Relaxed point defects in MgV2O6 (Pbcn)

Each is one defect in a periodic cell, named by the atoms that it adds and removes. Nearby atoms may have rearranged, and its site needn't be the most stable one. Unless it was free, the lattice is the bulk crystal's, which may come from another functional.

O in place of one Mg atom (Mg15O97V32, charge +1, atomic moments summing to 0.9 μB), loosely relaxed in r2SCAN:
144
Lattice="0 5.5703 -9.5997 0 5.5703 9.5997 13.5483 0 0" pbc="T T T"
O 12.353 4.813 -7.697
O 3.468 4.83 -7.622
O 8.135 5.041 -7.438
O 5.445 6.149 -6.941
O 10.212 6.378 -6.798
O 1.255 6.162 -6.539
Mg 13.542 4.598 -6.08
V 4.566 4.548 -5.997
V 8.982 4.507 -5.966
V 2.241 7.33 -6.002
Mg 6.797 7.352 -6.013
V 11.276 7.329 -5.835
O 7.878 3.444 -5.294
O 12.452 6.249 -5.318
O 3.332 3.535 -5.213
O 3.516 6.333 -5.208
O 12.221 3.354 -5.087
O 8.14 6.14 -5.073
O 5.453 5.003 -4.527
O 1.385 7.813 -4.496
O 10.096 4.798 -4.376
O 10.255 7.547 -4.38
O 1.098 4.874 -4.29
O 5.697 7.677 -4.287
V 2.177 3.799 -3.626
Mg 6.752 3.773 -3.589
V 11.379 3.789 -3.614
Mg 0.026 6.577 -3.616
V 4.59 6.599 -3.623
V 8.927 6.505 -3.544
O 3.321 1.963 -2.865
O 7.859 2.113 -2.917
O 12.421 4.9 -2.914
O 7.919 7.668 -2.9
O 3.396 4.776 -2.82
O 3.365 7.59 -2.825
O 12.17 2.248 -2.697
O 8.067 5.039 -2.681
O 12.226 7.786 -2.68
O 1.315 3.31 -2.104
O 5.42 6.065 -2.122
O 1.333 8.933 -2.111
O 10.154 3.579 -1.988
O 10.103 6.325 -1.965
O 10.219 9.105 -1.992
O 5.572 3.433 -1.895
O 1.136 6.248 -1.909
O 5.675 9.02 -1.914
V 2.339 1.771 -1.447
Mg 6.765 1.789 -1.197
V 11.3 1.765 -1.197
V 4.519 4.534 -1.196
Mg 0.004 4.587 -1.201
V 8.971 4.555 -1.187
V 2.213 7.324 -1.2
Mg 6.758 7.345 -1.207
V 11.365 7.344 -1.206
V 4.566 10.079 -1.244
V 8.99 10.116 -1.213
Mg 0.008 10.2 -1.125
O 12.288 0.605 -0.644
O 7.875 3.468 -0.515
O 12.433 6.251 -0.515
O 7.903 9.045 -0.51
O 3.368 9.08 -0.451
O 3.349 0.808 -0.423
O 3.201 3.455 -0.393
O 3.441 6.293 -0.436
O 8.087 0.568 -0.269
O 12.152 3.382 -0.335
O 8.073 6.13 -0.26
O 12.211 8.895 -0.29
O 5.41 10.615 0.234
O 5.39 4.961 0.268
O 1.356 7.772 0.265
O 10.227 2.045 0.442
O 10.085 4.852 0.404
O 10.201 7.592 0.427
O 10.077 10.4 0.418
O 5.623 2.101 0.497
O 1.143 4.887 0.529
O 5.656 7.683 0.485
O 1.194 10.397 0.501
O 0.747 2.267 0.559
V 11.335 3.87 1.15
V 4.565 1.005 1.205
V 8.977 1.007 1.173
Mg 6.786 3.775 1.196
Mg 0.004 6.583 1.194
V 4.586 6.604 1.188
V 8.967 6.599 1.192
V 2.233 9.356 1.208
Mg 6.782 9.392 1.19
V 11.316 9.351 1.181
O 13.456 1.571 1.292
V 2.235 3.844 1.269
O 3.28 2.046 1.928
O 7.918 2.1 1.893
O 12.41 4.948 1.86
O 7.899 7.686 1.893
O 12.532 2.362 2.041
O 3.456 4.855 1.986
O 3.36 7.593 1.963
O 8.149 4.982 2.126
O 12.202 7.776 2.13
O 5.48 6.123 2.639
O 1.345 8.885 2.681
O 1.401 3.381 2.756
O 10.323 3.499 2.789
O 10.107 6.306 2.83
O 10.184 9.08 2.845
O 5.667 3.461 2.894
O 1.132 6.246 2.901
O 5.65 9.051 2.893
V 4.578 4.549 3.566
V 9.026 4.542 3.591
Mg 13.535 4.591 3.59
V 2.194 7.339 3.597
Mg 6.81 7.347 3.579
V 11.341 7.325 3.592
O 7.967 3.437 4.281
O 3.466 6.318 4.347
O 12.419 6.25 4.305
O 3.409 3.579 4.38
O 12.246 3.325 4.515
O 8.127 6.079 4.518
O 5.511 5.022 5.063
O 1.331 7.778 5.072
O 10.147 4.786 5.215
O 10.19 7.593 5.223
O 1.136 4.898 5.307
O 5.656 7.664 5.278
V 4.685 6.464 5.899
V 2.17 3.788 6.014
Mg 6.824 3.759 5.984
V 11.375 3.804 6.009
V 8.963 6.602 6.015
Mg 13.517 6.577 6.017
O 12.45 4.88 6.691
O 3.465 4.797 6.767
O 8.098 5.008 6.919
O 5.428 6.144 7.452
O 10.036 6.33 7.603
O 1.112 6.274 7.708

O in place of one Mg atom (Mg15O97V32, charge -1, atomic moments summing to 0.8 μB), loosely relaxed in r2SCAN:
144
Lattice="0 5.5703 -9.5997 0 5.5703 9.5997 13.5483 0 0" pbc="T T T"
O 12.358 4.825 -7.706
O 3.472 4.825 -7.638
O 8.085 5.016 -7.443
O 5.467 6.141 -6.94
O 10.075 6.312 -6.744
O 1.24 6.164 -6.597
Mg 13.522 4.618 -6.076
V 4.571 4.552 -6
V 8.979 4.555 -5.983
V 2.217 7.326 -6.035
V 11.333 7.329 -5.98
Mg 6.798 7.366 -5.989
O 7.895 3.474 -5.28
O 12.441 6.245 -5.309
O 3.338 3.533 -5.234
O 3.497 6.328 -5.235
O 12.219 3.345 -5.07
O 8.092 6.126 -5.033
O 5.452 5.008 -4.533
O 1.353 7.807 -4.539
O 10.109 4.811 -4.35
O 1.11 4.872 -4.311
O 10.204 7.592 -4.334
O 5.661 7.694 -4.301
V 2.197 3.809 -3.624
Mg 6.797 3.812 -3.583
V 11.359 3.797 -3.597
V 4.573 6.605 -3.637
V 8.966 6.586 -3.57
Mg 13.54 6.571 -3.626
O 3.338 2.017 -2.884
O 7.872 2.139 -2.889
O 12.428 4.889 -2.897
O 3.339 7.595 -2.854
O 7.898 7.688 -2.884
O 3.42 4.805 -2.846
O 12.188 2.233 -2.668
O 12.212 7.781 -2.655
O 8.098 5.038 -2.634
O 1.337 3.319 -2.141
O 5.43 6.108 -2.145
O 1.321 8.912 -2.122
O 10.191 3.569 -1.96
O 10.195 9.114 -1.955
O 5.622 3.462 -1.908
O 1.129 6.238 -1.928
O 10.102 6.328 -1.937
O 5.658 9.024 -1.921
V 2.323 1.71 -1.428
Mg 6.785 1.79 -1.191
V 11.308 1.759 -1.177
V 8.982 4.548 -1.165
V 4.568 4.565 -1.209
Mg 13.541 4.565 -1.21
V 2.197 7.312 -1.204
Mg 6.779 7.344 -1.213
V 11.361 7.325 -1.184
V 4.562 10.083 -1.23
V 8.964 10.124 -1.189
Mg 13.523 10.175 -1.132
O 12.269 0.579 -0.624
O 3.403 0.761 -0.459
O 7.884 3.459 -0.492
O 12.427 6.222 -0.494
O 3.452 6.306 -0.455
O 7.885 9.031 -0.5
O 3.375 9.056 -0.46
O 3.311 3.536 -0.429
O 12.209 3.333 -0.259
O 12.206 8.881 -0.272
O 8.076 0.55 -0.24
O 8.085 6.129 -0.247
O 1.362 2.321 0.213
O 5.426 10.588 0.236
O 5.442 5.004 0.262
O 1.344 7.729 0.264
O 10.187 2.022 0.449
O 1.214 10.302 0.449
O 10.067 10.384 0.44
O 5.634 2.096 0.487
O 10.085 4.804 0.459
O 1.135 4.912 0.494
O 10.208 7.575 0.452
O 5.658 7.681 0.481
O 0.514 1.528 0.794
V 4.583 1.001 1.208
V 8.963 1.012 1.224
Mg 6.792 3.779 1.203
V 11.358 3.782 1.217
V 2.243 3.878 1.208
V 4.599 6.595 1.194
V 8.962 6.582 1.213
Mg 13.522 6.555 1.208
V 2.252 9.311 1.221
Mg 6.779 9.368 1.188
V 11.31 9.353 1.196
O 3.337 2.034 1.939
O 7.887 2.112 1.911
O 12.424 4.887 1.907
O 3.345 7.592 1.948
O 7.902 7.696 1.899
O 3.478 4.866 1.981
O 12.202 7.771 2.146
O 12.096 2.298 2.188
O 8.071 5.038 2.156
O 1.369 3.351 2.647
O 5.473 6.156 2.658
O 1.335 8.881 2.686
O 5.647 3.476 2.891
O 10.162 3.583 2.868
O 1.125 6.227 2.901
O 10.091 6.327 2.861
O 5.651 9.047 2.891
O 10.186 9.096 2.856
Mg 13.53 4.543 3.603
V 4.566 4.561 3.576
V 8.948 4.57 3.626
V 2.178 7.331 3.599
V 11.337 7.33 3.612
Mg 6.819 7.383 3.59
O 7.879 3.463 4.314
O 12.41 6.235 4.308
O 3.46 6.33 4.346
O 3.373 3.581 4.362
O 12.202 3.334 4.554
O 8.094 6.137 4.562
O 5.474 5.035 5.07
O 1.323 7.766 5.067
O 10.098 4.816 5.262
O 1.121 4.879 5.298
O 10.2 7.605 5.251
O 5.666 7.686 5.283
V 4.66 6.524 5.921
V 2.172 3.78 6.008
Mg 6.801 3.777 6.003
V 11.324 3.802 6.018
V 8.962 6.617 6.04
Mg 13.493 6.559 6.007
O 12.424 4.868 6.704
O 3.439 4.797 6.765
O 8.071 5.029 6.949
O 5.432 6.147 7.448
O 10.031 6.332 7.629
O 1.112 6.234 7.679

O in place of one Mg atom (Mg15O97V32, charge -3, atomic moments summing to 0.8 μB), loosely relaxed in r2SCAN:
144
Lattice="0 5.5703 -9.5997 0 5.5703 9.5997 13.5483 0 0" pbc="T T T"
O 3.488 4.822 -7.648
O 12.307 4.754 -7.639
O 8.091 5.008 -7.446
O 5.478 6.131 -6.957
O 10.082 6.313 -6.74
O 1.273 6.161 -6.576
Mg 0.007 4.639 -6.089
V 8.982 4.546 -5.983
V 4.586 4.562 -6.001
V 11.315 7.336 -5.965
V 2.215 7.369 -6.029
Mg 6.778 7.37 -5.995
O 3.353 3.541 -5.254
O 7.896 3.471 -5.277
O 12.438 6.26 -5.303
O 3.522 6.332 -5.237
O 12.227 3.352 -5.085
O 8.094 6.137 -5.039
O 5.482 5.022 -4.548
O 1.346 7.807 -4.522
O 10.118 4.808 -4.365
O 1.123 4.869 -4.322
O 10.207 7.595 -4.331
O 5.662 7.714 -4.312
V 4.562 6.621 -3.66
V 2.216 3.809 -3.622
Mg 6.802 3.818 -3.588
V 11.372 3.796 -3.614
Mg 0.014 6.56 -3.629
V 8.948 6.589 -3.563
O 3.342 2.026 -2.874
O 7.886 2.142 -2.894
O 3.446 4.818 -2.878
O 12.432 4.89 -2.902
O 3.342 7.608 -2.857
O 7.893 7.707 -2.89
O 12.202 2.238 -2.684
O 12.222 7.775 -2.664
O 8.115 5.053 -2.644
O 1.339 3.35 -2.163
O 5.445 6.132 -2.174
O 1.323 8.92 -2.121
O 10.196 3.57 -1.976
O 10.196 9.111 -1.952
O 5.673 3.468 -1.927
O 1.131 6.24 -1.931
O 10.107 6.342 -1.939
O 5.654 9.041 -1.929
V 2.234 1.767 -1.24
Mg 6.77 1.799 -1.211
V 11.332 1.798 -1.176
V 4.619 4.582 -1.233
V 9.009 4.552 -1.153
Mg 13.544 4.55 -1.207
V 2.201 7.319 -1.209
V 11.374 7.333 -1.193
Mg 6.751 7.367 -1.219
V 4.571 10.117 -1.221
V 8.964 10.132 -1.204
Mg 13.545 10.21 -1.117
O 12.273 0.588 -0.633
O 3.467 0.743 -0.466
O 7.898 3.466 -0.495
O 3.388 3.588 -0.496
O 12.427 6.223 -0.498
O 3.455 6.318 -0.47
O 7.89 9.04 -0.495
O 3.385 9.066 -0.467
O 12.194 3.334 -0.269
O 8.081 6.152 -0.263
O 12.215 8.886 -0.282
O 8.071 0.561 -0.249
O 1.452 2.322 0.195
O 5.492 5.026 0.24
O 5.461 10.577 0.241
O 1.344 7.734 0.256
O 1.245 10.321 0.431
O 10.062 10.39 0.442
O 10.184 2.023 0.455
O 5.654 2.106 0.478
O 10.059 4.825 0.457
O 1.12 4.898 0.477
O 10.213 7.587 0.458
O 5.647 7.667 0.485
V 2.185 3.782 1.147
O 0.005 1.028 1.186
V 4.586 1.007 1.183
V 8.962 1.007 1.212
Mg 6.775 3.767 1.197
V 11.365 3.781 1.245
Mg 0 6.539 1.197
V 4.585 6.565 1.197
V 8.962 6.565 1.196
V 2.269 9.32 1.214
Mg 6.775 9.344 1.198
V 11.285 9.32 1.179
O 3.366 2.024 1.939
O 7.894 2.106 1.916
O 3.49 4.825 1.938
O 12.43 4.897 1.916
O 3.336 7.588 1.936
O 7.903 7.668 1.91
O 12.204 7.736 2.138
O 12.097 2.322 2.201
O 8.057 5.028 2.155
O 1.357 3.333 2.663
O 5.467 6.151 2.657
O 1.335 8.885 2.675
O 5.652 3.467 2.889
O 10.16 3.588 2.891
O 1.121 6.223 2.892
O 10.094 6.319 2.865
O 5.66 9.04 2.89
O 10.166 9.066 2.86
V 4.541 4.553 3.547
Mg 0.005 4.55 3.6
V 8.931 4.581 3.629
V 2.173 7.335 3.588
V 11.347 7.319 3.603
Mg 6.796 7.368 3.612
O 7.876 3.467 4.322
O 12.417 6.239 4.325
O 3.442 6.344 4.333
O 3.353 3.571 4.37
O 12.21 3.35 4.557
O 8.103 6.134 4.567
O 5.433 5.053 5.038
O 1.325 7.774 5.058
O 10.102 4.818 5.273
O 1.117 4.891 5.296
O 10.207 7.608 5.251
O 5.655 7.707 5.285
V 2.179 3.798 6.007
Mg 6.747 3.818 5.982
V 11.334 3.808 6.017
V 4.6 6.589 5.955
Mg 13.533 6.56 6.024
V 8.985 6.621 6.053
O 12.427 4.869 6.715
O 3.431 4.809 6.759
O 8.068 5.023 6.942
O 5.455 6.135 7.433
O 10.027 6.332 7.63
O 1.112 6.262 7.697

O in place of one V atom (Mg16O97V31, charge -1), loosely relaxed in r2SCAN:
144
Lattice="0 5.5703 -9.5997 0 5.5703 9.5997 13.5483 0 0" pbc="T T T"
O 3.435 4.844 -7.674
O 12.475 4.909 -7.663
O 8.117 5.004 -7.45
O 5.41 6.13 -6.94
O 10.108 6.326 -6.734
O 1.202 6.284 -6.475
V 4.598 4.577 -6.037
V 8.983 4.554 -5.98
V 11.348 7.328 -5.963
Mg 6.725 7.352 -6.01
Mg 13.534 4.509 -5.943
O 1.906 7.139 -5.767
O 3.341 3.521 -5.278
O 7.919 3.463 -5.283
O 12.385 6.209 -5.267
O 8.105 6.131 -5.052
O 3.518 6.159 -5.119
O 12.205 3.317 -5.027
O 1.263 7.6 -4.655
O 5.482 5.005 -4.578
O 10.112 4.8 -4.329
O 1.111 4.867 -4.295
O 10.211 7.594 -4.338
O 5.649 7.711 -4.326
V 4.519 6.639 -3.677
V 2.241 3.79 -3.649
Mg 6.781 3.795 -3.59
V 11.322 3.776 -3.56
Mg 13.473 6.458 -3.553
V 8.961 6.592 -3.577
O 3.343 2.019 -2.887
O 7.916 2.097 -2.878
O 3.437 4.784 -2.86
O 3.289 7.651 -2.903
O 7.894 7.683 -2.891
O 12.409 4.848 -2.85
O 12.219 2.202 -2.636
O 8.116 5.018 -2.647
O 12.212 7.786 -2.648
O 1.343 3.307 -2.179
O 5.409 6.123 -2.193
O 1.313 8.876 -2.225
O 5.687 3.457 -1.919
O 10.207 3.525 -1.934
O 1.113 6.236 -1.923
O 10.107 6.328 -1.935
O 5.629 9.042 -1.931
O 10.225 9.111 -1.934
V 2.217 1.781 -1.255
V 11.357 1.747 -1.166
Mg 6.769 1.788 -1.195
Mg 0.048 4.529 -1.191
V 4.589 4.548 -1.247
V 8.983 4.555 -1.172
V 2.173 7.349 -1.238
Mg 6.721 7.339 -1.23
V 11.341 7.334 -1.169
Mg 0.049 10.123 -1.199
V 4.601 10.147 -1.18
V 8.975 10.121 -1.177
O 12.436 0.668 -0.475
O 3.468 0.765 -0.49
O 7.913 3.473 -0.477
O 3.361 3.562 -0.545
O 12.415 6.244 -0.49
O 3.428 6.375 -0.486
O 7.907 9.027 -0.492
O 3.317 9.146 -0.47
O 8.105 6.142 -0.255
O 8.121 0.551 -0.249
O 12.22 3.33 -0.24
O 12.234 8.92 -0.238
O 1.344 2.242 0.228
O 5.445 5.048 0.239
O 1.302 7.838 0.22
O 5.481 10.557 0.24
O 1.151 4.912 0.435
O 10.222 2.023 0.47
O 5.702 2.107 0.477
O 10.11 4.815 0.456
O 10.222 7.601 0.465
O 5.65 7.692 0.473
O 10.132 10.378 0.475
O 1.131 10.518 0.52
Mg 0.039 1.044 1.199
V 8.977 1.017 1.23
V 4.529 1.091 1.168
V 2.147 3.788 1.25
Mg 6.732 3.79 1.193
V 11.344 3.799 1.224
Mg 0.035 6.547 1.172
V 4.581 6.594 1.17
V 8.973 6.589 1.212
Mg 6.781 9.34 1.201
V 2.213 9.401 1.179
V 11.385 9.394 1.233
O 3.384 2.145 1.745
O 7.907 2.104 1.92
O 12.404 4.905 1.904
O 3.325 7.621 1.915
O 7.909 7.679 1.916
O 3.444 4.847 1.968
O 8.109 5.011 2.145
O 12.233 2.216 2.169
O 12.232 7.797 2.156
O 1.21 3.489 2.582
O 5.45 6.156 2.635
O 1.333 8.946 2.644
O 5.646 3.477 2.892
O 10.219 3.541 2.859
O 1.12 6.279 2.873
O 10.112 6.332 2.862
O 5.662 9.033 2.874
O 10.237 9.12 2.866
V 4.518 4.553 3.54
V 8.973 4.551 3.618
Mg 13.505 4.622 3.616
V 11.35 7.336 3.616
V 2.213 7.353 3.566
Mg 6.771 7.359 3.598
O 7.901 3.467 4.309
O 12.419 6.247 4.325
O 3.45 6.35 4.321
O 3.367 3.606 4.411
O 12.224 3.325 4.562
O 8.115 6.127 4.551
O 5.435 5.072 5.036
O 1.325 7.789 5.029
O 10.117 4.803 5.263
O 1.128 4.856 5.259
O 10.218 7.591 5.272
O 5.68 7.719 5.283
V 4.622 6.599 5.945
V 2.286 3.841 5.959
Mg 6.729 3.804 5.979
V 11.352 3.798 6.035
Mg 0.026 6.561 6.002
V 8.98 6.575 6.026
O 3.412 4.864 6.745
O 12.435 4.883 6.719
O 8.109 4.998 6.95
O 5.459 6.128 7.431
O 1.141 6.234 7.686
O 10.115 6.311 7.667

O in place of one V atom (Mg16O97V31, charge -3), loosely relaxed in r2SCAN:
144
Lattice="0 5.5703 -9.5997 0 5.5703 9.5997 13.5483 0 0" pbc="T T T"
O 3.433 4.846 -7.707
O 12.43 4.909 -7.67
O 8.114 4.981 -7.448
O 5.466 6.103 -6.958
O 10.086 6.328 -6.741
O 0.882 6.359 -6.568
V 8.98 4.547 -5.981
Mg 0.047 4.597 -5.981
Mg 6.721 7.346 -5.999
V 4.65 4.606 -5.894
V 11.297 7.363 -5.948
O 1.766 7.097 -5.774
O 7.949 3.437 -5.272
O 3.364 3.509 -5.26
O 12.306 6.258 -5.23
O 3.715 6.123 -5.146
O 12.233 3.356 -5.044
O 8.115 6.119 -5.049
O 1.087 7.852 -4.644
O 5.628 4.904 -4.489
O 10.12 4.801 -4.323
O 1.135 4.912 -4.303
O 10.176 7.618 -4.329
O 5.695 7.662 -4.304
V 2.236 3.817 -3.657
V 4.525 6.568 -3.709
V 11.364 3.799 -3.571
Mg 0.001 6.553 -3.59
V 8.958 6.574 -3.566
Mg 6.852 3.702 -3.537
O 3.347 1.993 -2.892
O 3.47 4.774 -2.874
O 12.431 4.886 -2.866
O 3.306 7.59 -2.872
O 7.898 7.659 -2.866
O 7.938 2.055 -2.844
O 12.202 7.812 -2.655
O 12.229 2.224 -2.644
O 8.144 4.997 -2.633
O 1.338 3.327 -2.204
O 1.296 8.892 -2.217
O 5.424 6.063 -2.139
O 5.72 3.39 -1.898
O 10.238 3.53 -1.923
O 1.118 6.249 -1.931
O 10.121 6.331 -1.934
O 5.631 8.991 -1.93
O 10.21 9.112 -1.922
V 2.241 1.792 -1.25
V 4.649 4.53 -1.256
V 2.216 7.342 -1.253
Mg 6.749 1.723 -1.19
V 11.353 1.762 -1.175
Mg 0.077 4.563 -1.208
Mg 6.692 7.303 -1.222
V 11.347 7.348 -1.174
Mg 0.068 10.149 -1.189
V 4.566 10.106 -1.247
V 8.943 10.109 -1.171
V 9.002 4.541 -1.148
O 3.371 3.554 -0.584
O 12.436 0.708 -0.455
O 3.451 0.76 -0.508
O 7.934 3.453 -0.465
O 12.423 6.264 -0.49
O 7.887 9.012 -0.478
O 3.303 9.132 -0.481
O 3.421 6.357 -0.445
O 8.111 6.133 -0.258
O 12.229 8.939 -0.25
O 8.119 0.531 -0.246
O 12.231 3.366 -0.235
O 1.338 2.276 0.21
O 1.318 7.851 0.208
O 5.448 10.556 0.19
O 5.469 5.011 0.251
O 1.168 4.932 0.409
O 10.208 2.024 0.457
O 5.716 2.065 0.478
O 10.109 4.823 0.469
O 10.221 7.603 0.461
O 5.643 7.667 0.482
O 10.113 10.381 0.477
O 1.116 10.533 0.518
V 4.538 1.048 1.185
V 8.989 1.011 1.231
Mg 0.068 1.101 1.246
V 2.158 3.784 1.224
Mg 6.727 3.751 1.198
V 11.377 3.812 1.235
Mg 0.083 6.553 1.161
V 4.563 6.571 1.182
V 8.976 6.585 1.208
V 2.211 9.425 1.177
Mg 6.716 9.357 1.201
V 11.372 9.393 1.222
O 3.398 2.136 1.712
O 7.913 2.089 1.928
O 3.465 4.845 1.949
O 12.417 4.925 1.921
O 3.337 7.615 1.931
O 7.911 7.671 1.911
O 8.095 5.01 2.146
O 12.242 7.793 2.138
O 12.171 2.257 2.163
O 1.211 3.54 2.542
O 5.454 6.134 2.641
O 1.333 8.934 2.642
O 5.65 3.443 2.891
O 10.198 3.568 2.872
O 1.124 6.282 2.882
O 10.116 6.342 2.862
O 5.677 9.057 2.881
O 10.245 9.111 2.871
V 4.516 4.525 3.536
V 8.952 4.566 3.622
V 2.22 7.366 3.561
Mg 6.734 7.386 3.579
V 11.362 7.358 3.597
Mg 13.533 4.602 3.652
O 7.897 3.47 4.319
O 3.447 6.343 4.319
O 12.419 6.275 4.331
O 3.349 3.6 4.379
O 8.103 6.15 4.541
O 12.158 3.385 4.558
O 5.438 5.035 5.025
O 1.333 7.818 5.023
O 10.081 4.838 5.289
O 1.12 4.943 5.288
O 10.223 7.6 5.271
O 5.686 7.668 5.292
V 2.185 3.773 5.898
V 4.597 6.558 5.936
Mg 6.704 3.764 5.981
Mg 0.049 6.594 6.007
V 9.003 6.562 6.001
V 11.34 3.82 6.053
O 3.41 4.78 6.716
O 12.42 4.906 6.733
O 8.089 4.98 6.957
O 5.451 6.084 7.415
O 1.134 6.26 7.692
O 10.133 6.311 7.668

O in place of one V atom (Mg16O97V31, charge -5), loosely relaxed in r2SCAN:
144
Lattice="0 5.5703 -9.5997 0 5.5703 9.5997 13.5483 0 0" pbc="T T T"
O 3.405 4.866 -7.657
O 12.4 4.871 -7.702
O 8.108 4.99 -7.463
O 5.474 6.133 -6.951
O 0.934 6.103 -6.816
O 10.107 6.317 -6.749
Mg 0.002 4.507 -6.003
V 8.971 4.553 -5.991
O 1.748 6.799 -6.048
Mg 6.726 7.369 -5.991
V 11.337 7.358 -5.972
V 4.637 4.625 -5.895
O 7.929 3.446 -5.284
O 12.408 6.252 -5.295
O 3.366 3.525 -5.248
O 12.212 3.33 -5.052
O 8.118 6.123 -5.068
O 3.697 6.159 -5.144
O 5.612 4.92 -4.491
O 10.115 4.802 -4.333
O 1.128 4.895 -4.335
O 10.215 7.59 -4.33
O 5.699 7.678 -4.299
O 1.092 8.007 -4.319
V 2.232 3.817 -3.653
V 4.513 6.6 -3.692
Mg 6.828 3.698 -3.551
V 11.351 3.794 -3.566
Mg 0.024 6.52 -3.626
V 8.97 6.565 -3.574
O 3.345 2.03 -2.883
O 7.934 2.072 -2.854
O 3.457 4.804 -2.874
O 12.434 4.881 -2.88
O 7.913 7.656 -2.872
O 3.323 7.615 -2.847
O 12.224 2.221 -2.663
O 8.139 4.991 -2.653
O 12.212 7.788 -2.656
O 1.328 3.353 -2.198
O 5.43 6.081 -2.133
O 1.408 8.973 -2.027
O 5.717 3.428 -1.897
O 10.243 3.527 -1.927
O 1.114 6.272 -1.93
O 10.117 6.316 -1.93
O 5.667 9.017 -1.908
O 10.207 9.104 -1.932
V 4.634 4.562 -1.25
V 4.505 10.103 -1.302
V 2.233 1.807 -1.245
Mg 6.785 1.781 -1.166
V 11.33 1.768 -1.196
Mg 0.082 4.582 -1.198
V 9.001 4.563 -1.159
Mg 6.69 7.335 -1.225
V 11.358 7.337 -1.177
V 2.175 7.393 -1.228
V 8.947 10.116 -1.179
Mg 0.053 10.159 -1.199
O 3.364 3.572 -0.585
O 12.414 0.681 -0.499
O 3.443 0.791 -0.503
O 7.937 3.475 -0.459
O 12.428 6.246 -0.483
O 7.889 9.029 -0.474
O 3.432 6.367 -0.428
O 3.364 9.111 -0.387
O 8.129 0.547 -0.254
O 12.24 3.357 -0.254
O 8.102 6.138 -0.266
O 12.222 8.915 -0.273
O 1.327 2.269 0.217
O 5.415 10.644 0.203
O 5.466 5.027 0.261
O 1.315 7.798 0.258
O 1.159 4.893 0.442
O 10.224 2.03 0.454
O 5.745 2.13 0.489
O 10.116 4.823 0.466
O 10.222 7.597 0.464
O 5.648 7.684 0.491
O 10.103 10.374 0.462
O 1.12 10.477 0.483
Mg 0.013 1.058 1.126
V 8.995 1.008 1.234
V 4.595 1.06 1.16
Mg 6.726 3.784 1.215
V 11.375 3.797 1.217
Mg 0.073 6.511 1.185
V 4.549 6.586 1.156
V 8.96 6.583 1.214
V 2.236 9.418 1.197
Mg 6.664 9.412 1.169
V 11.342 9.352 1.201
V 2.163 3.753 1.278
O 3.416 2.148 1.681
O 7.926 2.094 1.931
O 12.417 4.899 1.93
O 7.897 7.676 1.906
O 3.451 4.838 1.97
O 3.334 7.62 1.951
O 12.21 2.234 2.136
O 8.101 5.014 2.135
O 12.236 7.772 2.137
O 1.226 3.496 2.608
O 5.439 6.14 2.634
O 1.331 8.898 2.646
O 5.651 3.463 2.91
O 10.209 3.548 2.862
O 1.119 6.258 2.895
O 10.101 6.327 2.864
O 5.662 9.084 2.87
O 10.227 9.099 2.862
V 4.526 4.557 3.569
V 8.974 4.56 3.616
V 2.22 7.347 3.571
V 11.35 7.348 3.602
Mg 6.699 7.398 3.573
Mg 13.543 4.614 3.668
O 7.905 3.476 4.32
O 3.444 6.348 4.327
O 12.406 6.262 4.336
O 3.356 3.651 4.426
O 12.174 3.365 4.535
O 8.086 6.153 4.526
O 5.476 5.059 5.036
O 1.324 7.825 5.026
O 10.079 4.828 5.277
O 1.115 4.987 5.315
O 10.211 7.595 5.264
O 5.668 7.663 5.293
V 2.057 3.663 5.85
Mg 6.705 3.763 5.99
V 11.333 3.792 6.039
V 4.61 6.544 6.016
Mg 0.05 6.594 6.002
V 8.977 6.556 5.985
O 12.416 4.875 6.723
O 3.525 4.864 6.816
O 8.091 4.987 6.942
O 5.516 6.154 7.455
O 1.118 6.288 7.694
O 10.117 6.312 7.658
